Relaxed structures: R-3 CaSnF6(11-20) on Pmc21 ScAlN2(100) [wurtzite (11-20)]

2 cells of CaSnF6(11-20) on 3 of ScAlN2(100), with [2-201] along [01-1]; the film is strained by −1.0% and −2.8% in the plane and +2.0% along its normal. The learned potential PET-MAD placed the film on the substrate, for up to three pairs of terminations. DFT then relaxed up to 6 Å on each side of the interface, with the rest of the substrate held and the rest of the film rigid, and the same atoms of each slab alone.

The interface (36 Al, 14 Ca, 84 F, 72 N, 36 Sc and 14 Sn atoms), relaxed in r2SCAN+rVV10:
256
Lattice="4.9339 5.9155 0 -9.8678 5.9155 0 0 0 50.4" pbc="T T F"
Sc -4.967 4.91 6.508
Sc -0.033 4.91 6.508
Sc -7.434 6.927 6.507
Sc -2.5 6.927 6.507
Sc 2.434 6.927 6.507
Sc -4.967 10.825 6.508
N -0.392 0.983 6.642
N -7.79 4.938 6.642
N -2.856 4.938 6.642
N 2.078 4.938 6.642
N -5.326 6.899 6.642
N -0.392 6.899 6.642
N -2.982 2.125 8.144
N -5.446 3.794 8.145
N -0.512 3.794 8.145
N -7.916 8.04 8.144
N -2.982 8.04 8.144
N -5.446 9.71 8.145
Al 0.052 1.985 8.186
Al -2.413 3.933 8.186
Al 2.521 3.933 8.186
Al -4.882 7.901 8.186
Al 0.052 7.901 8.186
Al -2.413 9.849 8.186
Sc -4.944 4.878 9.849
Sc -0.01 4.878 9.849
Sc -7.414 6.955 9.847
Sc -2.48 6.955 9.847
Sc 2.454 6.955 9.847
Sc -4.944 10.793 9.849
N -0.313 1.086 9.873
N -7.714 4.832 9.873
N -2.78 4.832 9.873
N 2.154 4.832 9.873
N -5.247 7.002 9.873
N -0.313 7.002 9.873
Al 0.092 2.013 11.511
N -2.964 2.132 11.511
N -5.431 3.784 11.511
N -0.497 3.784 11.511
Al -2.375 3.903 11.511
Al 2.559 3.903 11.511
Al -4.842 7.928 11.511
Al 0.092 7.928 11.511
N -7.898 8.047 11.511
N -2.964 8.047 11.511
N -5.431 9.7 11.511
Al -2.375 9.818 11.511
N -0.308 1.085 13.172
N -7.709 4.83 13.172
N -2.775 4.83 13.172
N 2.159 4.83 13.172
Sc -4.937 4.878 13.172
Sc -0.003 4.878 13.172
Sc -7.404 6.953 13.172
N -5.242 7.001 13.172
Sc -2.47 6.953 13.172
N -0.308 7.001 13.172
Sc 2.464 6.953 13.172
Sc -4.937 10.793 13.172
Al 0.092 2.013 14.833
N -2.964 2.132 14.833
N -5.431 3.784 14.833
N -0.497 3.784 14.833
Al -2.375 3.903 14.833
Al 2.559 3.903 14.833
Al -4.842 7.928 14.833
Al 0.092 7.928 14.833
N -7.898 8.047 14.833
N -2.964 8.047 14.833
N -5.431 9.7 14.833
Al -2.375 9.818 14.833
N -0.308 1.085 16.494
N -7.709 4.83 16.494
N -2.775 4.83 16.494
N 2.159 4.83 16.494
Sc -4.937 4.878 16.494
Sc -0.003 4.878 16.494
Sc -7.404 6.953 16.494
N -5.242 7.001 16.494
Sc -2.47 6.953 16.494
N -0.308 7.001 16.494
Sc 2.464 6.953 16.494
Sc -4.937 10.793 16.494
Al 0.092 2.013 18.154
N -2.964 2.132 18.154
N -5.431 3.784 18.154
N -0.497 3.784 18.154
Al -2.375 3.903 18.154
Al 2.559 3.903 18.154
Al -4.842 7.928 18.154
Al 0.092 7.928 18.154
N -7.898 8.047 18.154
N -2.964 8.047 18.154
N -5.431 9.7 18.154
Al -2.375 9.818 18.154
N -0.308 1.085 19.815
N -7.709 4.83 19.815
N -2.775 4.83 19.815
N 2.159 4.83 19.815
Sc -4.937 4.878 19.815
Sc -0.003 4.878 19.815
Sc -7.404 6.953 19.815
N -5.242 7.001 19.815
Sc -2.47 6.953 19.815
N -0.308 7.001 19.815
Sc 2.464 6.953 19.815
Sc -4.937 10.793 19.815
Al -4.833 7.94 21.409
Al -2.381 9.8 21.442
Al 0.071 2.024 21.464
N -2.937 2.118 21.502
N -5.424 3.775 21.453
N -0.488 3.813 21.515
Al -2.374 3.911 21.464
Al 2.561 3.891 21.473
Al 0.103 7.923 21.455
N -7.925 8.049 21.464
N -2.939 8.001 21.538
N -5.417 9.727 21.518
N -5.382 6.967 22.903
N -7.803 4.835 23.017
N -0.312 1.103 23.142
N 2.178 4.786 23.148
Sc -4.946 4.888 23.122
N -2.762 4.871 23.089
N -0.287 6.948 23.078
Sc 0.01 4.874 23.189
Sc -7.539 6.936 23.151
Sc 2.458 6.942 23.207
Sc -4.993 10.795 23.24
Sc -2.434 6.968 23.281
Al -4.974 7.878 24.386
Al -2.321 9.769 24.524
N -5.483 3.723 24.639
Al 0.142 7.997 24.629
Al -2.466 3.891 24.679
Al 0.097 2.02 24.794
N -2.977 2.147 24.835
Al 2.498 3.794 24.772
N -7.951 7.983 24.886
N -3.209 8.185 24.89
N -0.558 3.812 24.982
N -5.529 9.596 24.962
F -5.376 6.744 25.645
F -7.932 4.884 25.802
F 1.896 5.01 25.929
F -2.607 5.072 25.949
F -0.407 6.79 25.881
F -0.542 1.034 26.077
Sn -4.373 9.058 26.631
Sn -0.366 4.855 26.728
Ca -7.133 6.662 26.924
Ca 2.332 7.239 27.053
F 0.631 3.421 27.696
F -3.964 7.464 27.738
F -6.255 8.71 27.664
F -3.872 3.134 27.77
F 0.779 5.951 27.965
F -3.874 10.19 28.082
F -5.949 5.106 28.152
F -1.584 5.079 28.249
F -8.7 6.942 28.358
F -1.404 8.221 28.43
F 3.499 5.559 28.598
F -1.449 2.194 28.803
Sn -5.134 3.649 29.205
Ca 2.162 3.796 29.334
Ca -2.708 6.705 29.404
Sn -0.268 0.89 29.676
F -3.965 4.997 30.024
F 0.72 8.223 30.339
F 0.812 2.294 30.526
F -4.248 11.23 30.481
F 0.861 5.148 30.565
F -4.072 8.078 30.572
F -6.454 3.892 30.667
F 3.398 6.599 31.151
F -6.409 9.413 31.175
F -1.492 3.764 31.296
F -1.482 6.504 31.279
F -6.415 6.719 31.275
Ca -2.817 2.176 32.121
Ca -7.751 5.134 32.121
Sn -0.35 5.133 32.121
Sn -5.284 8.091 32.121
F 0.811 3.759 32.931
F -4.123 6.716 32.931
F 0.784 6.512 32.958
F -4.15 9.47 32.958
F -4.134 3.679 33.154
F -9.068 6.637 33.154
F -1.501 5.107 33.726
F -6.435 8.065 33.726
F 3.448 5.235 33.922
F -1.486 8.193 33.922
F -1.514 2.071 33.952
F -6.448 5.028 33.952
Sn -0.35 0.696 34.76
Sn -5.284 3.654 34.76
Ca 2.117 3.655 34.76
Ca -2.817 6.613 34.76
F 0.784 2.075 35.598
F -4.15 5.033 35.598
F 0.811 8.195 35.571
F -4.123 11.153 35.571
F 0.8 5.158 35.794
F -4.134 8.116 35.794
F 3.433 6.586 36.365
F -1.501 9.544 36.365
F -1.486 3.756 36.561
F -1.514 6.507 36.591
F -6.42 6.714 36.561
F -6.448 9.465 36.591
Ca -2.817 2.176 37.4
Ca -7.751 5.134 37.4
Sn -0.35 5.133 37.399
Sn -5.284 8.091 37.399
F 0.811 3.759 38.21
F 0.784 6.512 38.237
F -4.123 6.716 38.21
F -4.15 9.47 38.237
F -4.149 3.562 38.571
F -9.083 6.52 38.571
F -1.544 5.097 38.964
F -6.478 8.055 38.964
F -1.511 2 39.222
F -6.445 4.958 39.222
F 3.378 5.171 39.34
F -1.556 8.129 39.34
Sn -0.424 0.642 40.129
Ca 2.047 3.549 40.098
Sn -5.357 3.6 40.129
Ca -2.887 6.507 40.098
F 0.818 1.908 40.981
F -4.116 4.866 40.981
F 0.799 5.092 41.106
F -4.135 8.05 41.106
F 0.664 8.145 41.056
F -4.27 11.103 41.056
F -1.387 3.551 41.521
F -6.321 6.509 41.521
F 3.376 6.658 41.762
F -1.558 9.616 41.762
F -1.608 6.28 41.923
F -6.542 9.238 41.923
Ca -2.832 2.305 42.708
Sn -0.417 4.909 42.678
Ca -7.766 5.262 42.708
Sn -5.351 7.867 42.678
F 0.746 3.63 43.509
F 0.604 6.469 43.474
F -4.188 6.587 43.509
F -4.33 9.427 43.474
F -1.899 4.181 43.86
F -6.832 7.138 43.86

The strained slab of R-3 CaSnF6(11-20) alone (14 Ca, 84 F and 14 Sn atoms), relaxed in r2SCAN+rVV10:
112
Lattice="4.9339 5.9155 0 -9.8678 5.9155 0 0 0 32" pbc="T T F"
F 1.214 6.061 6.914
F -3.72 9.008 6.917
F -1.284 3.791 7.311
F -1.421 6.633 7.272
F -6.219 6.738 7.31
F -6.355 9.579 7.266
Ca -2.786 2.036 8.059
Ca -7.72 4.983 8.061
Sn -0.264 5.349 8.097
Sn -5.201 8.297 8.096
F 0.929 3.976 8.838
F -4.007 6.928 8.842
F -4.06 3.604 8.999
F -8.993 6.554 8.998
F 0.697 6.714 9.25
F -4.241 9.664 9.249
F -1.344 2.122 9.712
F -6.282 5.082 9.719
F -1.473 5.173 9.667
F -6.412 8.126 9.665
F 3.431 5.404 9.779
F -1.503 8.366 9.779
Sn -0.258 0.748 10.63
Sn -5.192 3.71 10.633
Ca 2.205 3.758 10.662
Ca -2.727 6.718 10.663
F 0.874 2.133 11.414
F -4.058 5.093 11.417
F 0.834 8.273 11.534
F -4.101 11.228 11.535
F 0.859 5.147 11.808
F -4.074 8.106 11.809
F 3.47 6.703 12.188
F -1.462 9.66 12.192
F -1.474 3.743 12.536
F -1.466 6.504 12.533
F -6.407 6.7 12.537
F -6.401 9.46 12.532
Ca -2.808 2.161 13.364
Ca -7.742 5.118 13.364
Sn -0.342 5.117 13.364
Sn -5.275 8.075 13.364
F 0.82 3.743 14.174
F 0.793 6.497 14.201
F -4.114 6.701 14.174
F -4.141 9.454 14.201
F -4.125 3.664 14.397
F -9.059 6.622 14.397
F -1.492 5.092 14.969
F -6.426 8.05 14.969
F -1.505 2.055 15.194
F -6.439 5.013 15.194
F 3.456 5.22 15.165
F -1.478 8.177 15.165
Sn -0.342 0.681 16.003
Sn -5.275 3.639 16.003
Ca 2.126 3.639 16.003
Ca -2.808 6.597 16.003
F 0.793 2.06 16.84
F -4.141 5.018 16.84
F 0.82 8.18 16.814
F -4.114 11.137 16.814
F 0.809 5.143 17.037
F -4.125 8.101 17.037
F 3.441 6.571 17.608
F -1.492 9.528 17.608
F -1.478 3.741 17.804
F -1.505 6.492 17.834
F -6.412 6.698 17.804
F -6.439 9.449 17.834
Ca -2.808 2.161 18.643
Ca -7.742 5.118 18.643
Sn -0.342 5.117 18.642
Sn -5.275 8.075 18.642
F 0.82 3.743 19.453
F 0.793 6.497 19.48
F -4.114 6.701 19.453
F -4.141 9.454 19.48
F -4.14 3.546 19.814
F -9.074 6.504 19.814
F -1.535 5.082 20.207
F -6.469 8.039 20.207
F -1.503 1.984 20.465
F -6.436 4.942 20.465
F 3.386 5.156 20.583
F -1.548 8.114 20.583
Ca 2.056 3.534 21.341
Ca -2.878 6.491 21.341
Sn -0.415 0.626 21.372
Sn -5.349 3.584 21.372
F 0.827 1.892 22.224
F -4.107 4.85 22.224
F 0.807 5.076 22.349
F -4.127 8.034 22.349
F 0.673 8.13 22.299
F -4.261 11.088 22.299
F -1.379 3.536 22.764
F -6.313 6.493 22.764
F 3.384 6.642 23.005
F -1.55 9.6 23.005
F -1.599 6.265 23.166
F -6.533 9.222 23.166
Sn -0.408 4.893 23.921
Sn -5.342 7.851 23.921
Ca -2.823 2.289 23.951
Ca -7.757 5.247 23.951
F 0.613 6.453 24.717
F -4.321 9.411 24.717
F 0.754 3.614 24.752
F -4.179 6.572 24.752
F -1.89 4.165 25.103
F -6.824 7.123 25.103

The interface (36 Al, 14 Ca, 84 F, 72 N, 36 Sc and 14 Sn atoms), relaxed in r2SCAN+rVV10:
256
Lattice="4.9339 5.9155 0 -9.8678 5.9155 0 0 0 50.4" pbc="T T F"
N -3.016 2.082 6.544
N -5.483 3.836 6.544
N -0.549 3.836 6.544
N -7.95 7.997 6.544
N -3.016 7.997 6.544
N -5.483 9.751 6.544
Al 0.166 2.229 6.852
Al -2.301 3.689 6.853
Al 2.633 3.689 6.853
Al -4.768 8.144 6.852
Al 0.166 8.144 6.852
Al -2.301 9.604 6.853
N -0.335 1.103 8.248
N -7.736 4.816 8.247
N -2.802 4.816 8.247
N 2.132 4.816 8.247
Sc -4.945 4.914 8.162
Sc -0.011 4.914 8.162
Sc -7.413 6.919 8.161
Sc -2.479 6.919 8.161
Sc 2.455 6.919 8.161
N -5.269 7.018 8.248
N -0.335 7.018 8.248
Sc -4.945 10.83 8.162
N -5.431 3.802 9.85
N -0.497 3.802 9.85
N -5.431 9.717 9.85
Al 0.088 2.025 9.902
N -2.963 2.114 9.85
Al -2.38 3.891 9.901
Al 2.554 3.891 9.901
Al -4.846 7.941 9.902
Al 0.088 7.941 9.902
N -7.897 8.029 9.85
N -2.963 8.029 9.85
Al -2.38 9.806 9.901
N -0.308 1.085 11.529
N -7.709 4.83 11.529
N -2.775 4.83 11.529
N 2.159 4.83 11.529
Sc -4.937 4.878 11.529
Sc -0.003 4.878 11.529
Sc -7.404 6.953 11.529
N -5.242 7.001 11.529
Sc -2.47 6.953 11.529
N -0.308 7.001 11.529
Sc 2.464 6.953 11.529
Sc -4.937 10.793 11.529
Al 0.092 2.013 13.19
N -2.964 2.132 13.19
N -5.431 3.784 13.19
N -0.497 3.784 13.19
Al -2.375 3.903 13.19
Al 2.559 3.903 13.19
Al -4.842 7.928 13.19
Al 0.092 7.928 13.19
N -7.898 8.047 13.19
N -2.964 8.047 13.19
N -5.431 9.7 13.19
Al -2.375 9.818 13.19
N -0.308 1.085 14.851
N -7.709 4.83 14.851
N -2.775 4.83 14.851
N 2.159 4.83 14.851
Sc -4.937 4.878 14.851
Sc -0.003 4.878 14.851
Sc -7.404 6.953 14.851
N -5.242 7.001 14.851
Sc -2.47 6.953 14.851
N -0.308 7.001 14.851
Sc 2.464 6.953 14.851
Sc -4.937 10.793 14.851
Al 0.092 2.013 16.512
N -2.964 2.132 16.512
N -5.431 3.784 16.512
N -0.497 3.784 16.512
Al -2.375 3.903 16.512
Al 2.559 3.903 16.512
Al -4.842 7.928 16.512
Al 0.092 7.928 16.512
N -7.898 8.047 16.512
N -2.964 8.047 16.512
N -5.431 9.7 16.512
Al -2.375 9.818 16.512
N -0.308 1.085 18.173
N -7.709 4.83 18.173
N -2.775 4.83 18.173
N 2.159 4.83 18.173
Sc -4.937 4.878 18.173
Sc -0.003 4.878 18.173
Sc -7.404 6.953 18.173
N -5.242 7.001 18.173
Sc -2.47 6.953 18.173
N -0.308 7.001 18.173
Sc 2.464 6.953 18.173
Sc -4.937 10.793 18.173
Al 0.092 2.013 19.834
N -2.964 2.132 19.834
N -5.431 3.784 19.834
N -0.497 3.784 19.834
Al -2.375 3.903 19.834
Al 2.559 3.903 19.834
Al -4.842 7.928 19.834
Al 0.092 7.928 19.834
N -7.898 8.047 19.834
N -2.964 8.047 19.834
N -5.431 9.7 19.834
Al -2.375 9.818 19.834
N -2.797 4.847 21.416
N -7.739 4.885 21.398
Sc -4.934 4.951 21.431
N -5.295 7.054 21.45
N -0.302 1.107 21.535
Sc 0.003 4.845 21.524
N 2.157 4.838 21.483
Sc -2.463 6.958 21.508
N -0.318 6.977 21.526
Sc 2.45 6.955 21.521
Sc -4.971 10.814 21.515
Sc -7.463 6.995 21.554
Al -4.858 8.021 23.021
Al -2.335 9.925 23.022
N -5.402 3.823 23.057
Al -2.45 3.928 23.066
Al 0.043 7.988 23.121
N -2.964 8.162 23.105
Al 0.078 2.005 23.22
N -3.017 2.133 23.181
N -0.576 3.766 23.207
Al 2.49 4.018 23.237
N -7.909 8.111 23.293
N -5.457 9.792 23.255
N -2.794 5.046 24.526
N -7.545 5.127 24.493
N -5.062 6.895 24.543
Sc -4.922 4.867 24.714
N 1.726 5.038 24.657
N -0.485 0.861 24.756
Sc -2.98 7.053 24.822
Sc -0.404 4.944 24.867
Sc -7.101 7.037 24.856
Sc 2.126 6.993 24.892
Sc -4.59 10.647 24.939
N -0.263 7.264 24.98
F -2.686 8.72 26.089
F -5.659 9.417 26.161
F -0.072 3.493 26.315
F -2.277 2.22 26.634
F -8.009 7.77 26.616
Sn -0.248 1.402 26.651
F -4.882 4.12 26.719
Sn -0.857 8.085 26.742
Ca 2.231 4.096 26.844
F -1.981 6.336 26.963
F -9.079 5.521 27.193
F 3.209 5.981 27.616
F -4.253 7.37 27.917
F 0.579 5.146 28.062
F 0.521 7.716 28.108
Ca -3.508 5.212 28.286
F -1.662 8.975 28.356
F -0.197 1.897 28.517
F -6.405 6.189 28.586
F -6.638 9.092 28.769
F -1.776 3.849 28.862
Ca -3.011 10.611 29.093
Ca -2.488 1.635 29.176
Sn -5.458 7.701 29.434
F -1.798 6.278 29.483
Sn -0.34 4.973 29.772
F -4.207 9.045 30.131
F -3.976 3.522 30.342
F 0.843 3.507 30.281
F -4.282 6.285 30.269
F 1.008 6.245 30.43
F -8.919 6.275 30.401
F -6.416 4.648 31.02
F -1.375 1.846 31.126
F 3.585 5.059 31.135
F -6.467 7.697 31.099
F -1.266 7.932 31.26
F -1.295 4.741 31.457
Sn -0.211 0.525 31.988
Sn -5.145 3.483 31.988
Ca 2.256 3.484 31.988
Ca -2.678 6.442 31.988
F 0.923 1.904 32.826
F -4.011 4.862 32.826
F 0.95 8.024 32.799
F -3.984 10.982 32.799
F 0.939 4.987 33.022
F -3.995 7.945 33.022
F 3.572 6.415 33.594
F -1.362 9.373 33.594
F -1.347 3.585 33.789
F -1.375 6.336 33.819
F -6.281 6.543 33.789
F -6.309 9.294 33.819
Ca -2.678 2.005 34.628
Ca -7.612 4.963 34.628
Sn -0.211 4.962 34.628
Sn -5.145 7.92 34.628
F 0.95 3.587 35.438
F -3.984 6.545 35.438
F 0.923 6.341 35.465
F -4.011 9.299 35.465
F -3.995 3.508 35.661
F -8.929 6.466 35.661
F -1.362 4.936 36.233
F -6.296 7.894 36.233
F 3.587 5.064 36.429
F -1.347 8.022 36.429
F -1.375 1.899 36.458
F -6.309 4.857 36.458
Sn -0.211 0.525 37.267
Sn -5.145 3.483 37.267
Ca 2.256 3.484 37.267
Ca -2.678 6.442 37.267
F 0.923 1.904 38.104
F -4.011 4.862 38.104
F 0.95 8.024 38.077
F -3.984 10.982 38.077
F 0.924 4.87 38.438
F -4.01 7.827 38.438
F 3.529 6.405 38.831
F -1.405 9.363 38.831
F -1.372 6.265 39.09
F -6.306 9.223 39.09
F -1.417 3.521 39.208
F -6.351 6.479 39.208
Ca -2.748 1.899 39.966
Ca -7.682 4.857 39.966
Sn -0.285 4.907 39.996
Sn -5.219 7.865 39.996
F 0.957 6.173 40.849
F -3.977 9.131 40.849
F 0.803 3.538 40.924
F -4.131 6.495 40.924
F -3.996 3.442 40.974
F -8.93 6.399 40.974
F 3.686 4.859 41.388
F -1.248 7.817 41.388
F -1.419 5.008 41.63
F -6.353 7.966 41.63
F -1.469 1.672 41.79
F -6.403 4.63 41.79
Sn -0.278 0.301 42.546
Sn -5.212 3.259 42.546
Ca 2.241 3.612 42.576
Ca -2.693 6.57 42.576
F 0.743 1.861 43.342
F -4.191 4.819 43.342
F 0.885 7.895 43.377
F -4.049 10.853 43.377
F 3.174 5.488 43.727
F -1.76 8.446 43.727
